Relaxed structures from a DFT study of CH3NC(CH3)O adsorbed on Ru(0001)

They can include metastable forms and reference structures, such as a clean host or a free molecule. Learned potentials proposed many of the starting structures, and made any amorphous part.

A slab (C3H6NORu64), relaxed in rev-vdW-DF2 with the first 32 atoms held:
75
Lattice="10.8425 0 0 -5.4212 9.3898 0 0 0 25" pbc="T T F"
Ru 0 1.565 6
Ru 2.711 1.565 6
Ru 5.421 1.565 6
Ru 8.132 1.565 6
Ru -1.355 3.912 6
Ru 1.355 3.912 6
Ru 4.066 3.912 6
Ru 6.777 3.912 6
Ru -2.711 6.26 6
Ru 0 6.26 6
Ru 2.711 6.26 6
Ru 5.421 6.26 6
Ru -4.066 8.607 6
Ru -1.355 8.607 6
Ru 1.355 8.607 6
Ru 4.066 8.607 6
Ru 1.355 0.783 8.138
Ru 4.066 0.783 8.138
Ru 6.777 0.783 8.138
Ru 9.487 0.783 8.138
Ru 0 3.13 8.138
Ru 2.711 3.13 8.138
Ru 5.421 3.13 8.138
Ru 8.132 3.13 8.138
Ru -1.355 5.477 8.138
Ru 1.355 5.477 8.138
Ru 4.066 5.477 8.138
Ru 6.777 5.477 8.138
Ru -2.711 7.825 8.138
Ru 0 7.825 8.138
Ru 2.711 7.825 8.138
Ru 5.421 7.825 8.138
Ru 0.005 1.563 10.269
Ru 2.719 1.562 10.277
Ru 5.43 1.56 10.263
Ru 8.135 1.56 10.271
Ru -1.349 3.908 10.267
Ru 1.364 3.905 10.267
Ru 4.072 3.909 10.265
Ru 6.78 3.906 10.268
Ru -2.703 6.254 10.266
Ru 0.009 6.257 10.274
Ru 2.716 6.254 10.27
Ru 5.423 6.253 10.272
Ru -4.06 8.6 10.27
Ru -1.348 8.604 10.266
Ru 1.356 8.605 10.27
Ru 4.074 8.603 10.272
Ru 1.358 0.779 12.329
Ru 4.056 0.799 12.326
Ru 6.798 0.799 12.328
Ru 9.488 0.781 12.332
Ru -0.004 3.107 12.324
Ru 2.726 3.109 12.327
Ru 5.421 3.128 12.336
Ru 8.132 3.128 12.334
Ru -1.396 5.453 12.317
Ru 4.086 5.476 12.329
Ru 6.776 5.473 12.333
Ru -2.73 7.821 12.322
Ru 5.426 7.82 12.334
Ru 2.755 7.856 12.32
Ru 1.351 5.481 12.359
Ru 0.002 7.816 12.388
O 1.211 5.611 14.408
N 0.126 7.632 14.473
H 4.817 0.196 14.734
C 0.673 6.58 15.065
C -0.478 8.662 15.322
H -1.476 8.351 15.676
H 0.156 8.908 16.188
C 0.701 6.427 16.564
H 1.113 5.444 16.809
H -0.308 6.521 16.991
H 1.33 7.204 17.024

A slab (C3H6NORu64), relaxed in rev-vdW-DF2 with the first 32 atoms held:
75
Lattice="10.8425 0 0 -5.4212 9.3898 0 0 0 25" pbc="T T F"
Ru 0 1.565 6
Ru 2.711 1.565 6
Ru 5.421 1.565 6
Ru 8.132 1.565 6
Ru -1.355 3.912 6
Ru 1.355 3.912 6
Ru 4.066 3.912 6
Ru 6.777 3.912 6
Ru -2.711 6.26 6
Ru 0 6.26 6
Ru 2.711 6.26 6
Ru 5.421 6.26 6
Ru -4.066 8.607 6
Ru -1.355 8.607 6
Ru 1.355 8.607 6
Ru 4.066 8.607 6
Ru 1.355 0.783 8.138
Ru 4.066 0.783 8.138
Ru 6.777 0.783 8.138
Ru 9.487 0.783 8.138
Ru 0 3.13 8.138
Ru 2.711 3.13 8.138
Ru 5.421 3.13 8.138
Ru 8.132 3.13 8.138
Ru -1.355 5.477 8.138
Ru 1.355 5.477 8.138
Ru 4.066 5.477 8.138
Ru 6.777 5.477 8.138
Ru -2.711 7.825 8.138
Ru 0 7.825 8.138
Ru 2.711 7.825 8.138
Ru 5.421 7.825 8.138
Ru 0.016 1.564 10.277
Ru 2.708 1.569 10.266
Ru 5.439 1.567 10.268
Ru 8.143 1.561 10.273
Ru -1.345 3.91 10.275
Ru 1.364 3.907 10.267
Ru 4.073 3.909 10.27
Ru 6.786 3.913 10.271
Ru 5.427 6.249 10.259
Ru -2.699 6.262 10.279
Ru 0.006 6.258 10.269
Ru 2.72 6.256 10.261
Ru -4.055 8.606 10.264
Ru -1.347 8.593 10.264
Ru 1.364 8.602 10.269
Ru 4.067 8.607 10.259
Ru 4.111 0.807 12.301
Ru 6.8 0.783 12.328
Ru 9.475 0.8 12.322
Ru 0.006 3.14 12.336
Ru 5.437 3.143 12.328
Ru 8.136 3.128 12.336
Ru 2.714 3.152 12.328
Ru 4.056 5.447 12.322
Ru -1.34 5.472 12.336
Ru 1.361 5.48 12.336
Ru 6.786 5.452 12.324
Ru 0.024 7.81 12.326
Ru 2.683 7.825 12.321
Ru 5.414 7.815 12.336
Ru 1.379 0.756 12.378
Ru -2.718 7.855 12.377
N -3.334 9.027 14.232
H 3.952 0.697 14.381
O 5.525 7.887 14.411
C 3.159 0.257 15.029
C -4.333 8.461 14.963
H 2.782 1.091 15.641
H -1.745 8.905 15.659
C -4.326 8.484 16.464
H 1.115 0.127 16.842
H 5.617 7.978 16.827
H -3.434 7.973 16.858

A slab (C3H6NORu64), relaxed in rev-vdW-DF2 with the first 32 atoms held:
75
Lattice="10.8425 0 0 -5.4212 9.3898 0 0 0 25" pbc="T T F"
Ru 0 1.565 6
Ru 2.711 1.565 6
Ru 5.421 1.565 6
Ru 8.132 1.565 6
Ru -1.355 3.912 6
Ru 1.355 3.912 6
Ru 4.066 3.912 6
Ru 6.777 3.912 6
Ru -2.711 6.26 6
Ru 0 6.26 6
Ru 2.711 6.26 6
Ru 5.421 6.26 6
Ru -4.066 8.607 6
Ru -1.355 8.607 6
Ru 1.355 8.607 6
Ru 4.066 8.607 6
Ru 1.355 0.783 8.138
Ru 4.066 0.783 8.138
Ru 6.777 0.783 8.138
Ru 9.487 0.783 8.138
Ru 0 3.13 8.138
Ru 2.711 3.13 8.138
Ru 5.421 3.13 8.138
Ru 8.132 3.13 8.138
Ru -1.355 5.477 8.138
Ru 1.355 5.477 8.138
Ru 4.066 5.477 8.138
Ru 6.777 5.477 8.138
Ru -2.711 7.825 8.138
Ru 0 7.825 8.138
Ru 2.711 7.825 8.138
Ru 5.421 7.825 8.138
Ru 0.007 1.559 10.268
Ru 2.717 1.559 10.266
Ru 5.422 1.561 10.268
Ru 8.144 1.561 10.267
Ru -1.351 3.903 10.277
Ru 1.363 3.905 10.274
Ru 4.074 3.901 10.276
Ru 6.782 3.912 10.256
Ru -2.7 6.259 10.261
Ru 0.005 6.251 10.271
Ru 2.719 6.251 10.273
Ru 5.425 6.258 10.261
Ru -4.058 8.602 10.261
Ru -1.349 8.603 10.271
Ru 1.362 8.599 10.272
Ru 4.074 8.603 10.271
Ru 6.777 0.729 12.31
Ru 1.356 0.777 12.337
Ru 4.055 0.768 12.331
Ru 9.504 0.767 12.33
Ru 0.011 3.121 12.332
Ru 2.706 3.121 12.332
Ru 5.447 3.125 12.35
Ru 8.112 3.126 12.348
Ru -1.327 5.481 12.326
Ru 1.358 5.472 12.336
Ru 4.045 5.479 12.326
Ru -2.688 7.848 12.321
Ru -0.001 7.811 12.332
Ru 2.719 7.812 12.331
Ru 5.406 7.847 12.32
Ru 6.782 5.496 12.375
O 6.786 3.032 14.156
N 6.779 5.287 14.469
C 6.78 4.079 14.964
H -3.171 7.069 15.125
H 5.894 7.08 15.109
C 6.777 6.459 15.336
C 6.78 3.745 16.43
H 6.765 6.198 16.403
H 6.765 2.656 16.541
H 7.678 4.143 16.924
H 5.9 4.17 16.933
